Relaxed point defects in GeZnPt10Mn4 (P2/m)

Each is one defect in a periodic cell, named by the atoms that it adds and removes. Nearby atoms may have rearranged, and its site needn't be the most stable one. Unless it was free, the lattice is the bulk crystal's, which may come from another functional.

One Mn vacancy (Ge4Mn15Pt40Zn4, net moment 4.7 μB), relaxed in r2SCAN:
63
Lattice="-5.49 7.9872 0.0365 0 -15.9743 0 -0.1094 0 10.8353" pbc="T T T"
Pt -5.485 -1.998 0.037
Ge -2.736 -1.985 0.028
Pt -5.485 1.998 0.037
Ge -2.736 1.985 0.028
Ge -2.835 -9.923 0.08
Ge -2.835 -6.051 0.08
Pt -5.476 -6.012 0.056
Pt -5.476 6.012 0.056
Pt -1.633 -11.965 1.172
Pt -1.603 -7.987 1.199
Pt -1.633 -4.009 1.172
Pt -1.556 0 1.208
Mn -4.424 -4.003 1.541
Mn -4.397 0 1.521
Mn -4.424 4.003 1.541
Pt -3.011 -9.958 2.631
Pt -3.011 -6.016 2.631
Pt -2.99 -1.994 2.633
Pt -2.99 1.994 2.633
Pt -0.24 -14.007 2.762
Pt -0.258 -9.981 2.778
Pt -0.258 -5.993 2.778
Pt -0.24 -1.967 2.762
Mn -1.611 -11.986 3.955
Mn -1.618 -7.987 3.982
Mn -1.611 -3.989 3.955
Mn -1.606 0 3.982
Pt -4.32 -7.987 4.14
Pt -4.331 -3.998 4.21
Pt -4.33 0 4.206
Pt -4.331 3.998 4.21
Pt -2.798 -9.983 5.428
Zn -0.056 -9.986 5.416
Zn -5.541 -6 5.441
Pt -2.798 -5.991 5.428
Zn -0.056 -5.988 5.416
Pt -2.799 -2 5.434
Pt -2.799 2 5.434
Zn -5.541 6 5.441
Pt -1.267 -11.981 6.659
Pt -1.269 -7.987 6.667
Pt -1.267 -3.993 6.659
Pt -1.273 0 6.663
Mn -3.984 -7.987 6.855
Mn -3.981 -4 6.892
Mn -3.986 0 6.884
Mn -3.981 4 6.892
Pt -5.337 -5.992 8.088
Pt -5.339 -2.001 8.091
Pt -5.339 2.001 8.091
Pt -5.337 5.992 8.088
Pt -2.597 -9.987 8.247
Pt -2.597 -5.988 8.247
Pt -2.599 -1.998 8.234
Pt -2.599 1.998 8.234
Mn -1.17 -11.99 9.352
Mn -1.199 -7.987 9.354
Mn -1.17 -3.984 9.352
Mn -1.187 0 9.351
Pt -3.999 -7.987 9.664
Pt -3.963 -4 9.699
Pt -3.987 0 9.673
Pt -3.963 4 9.699
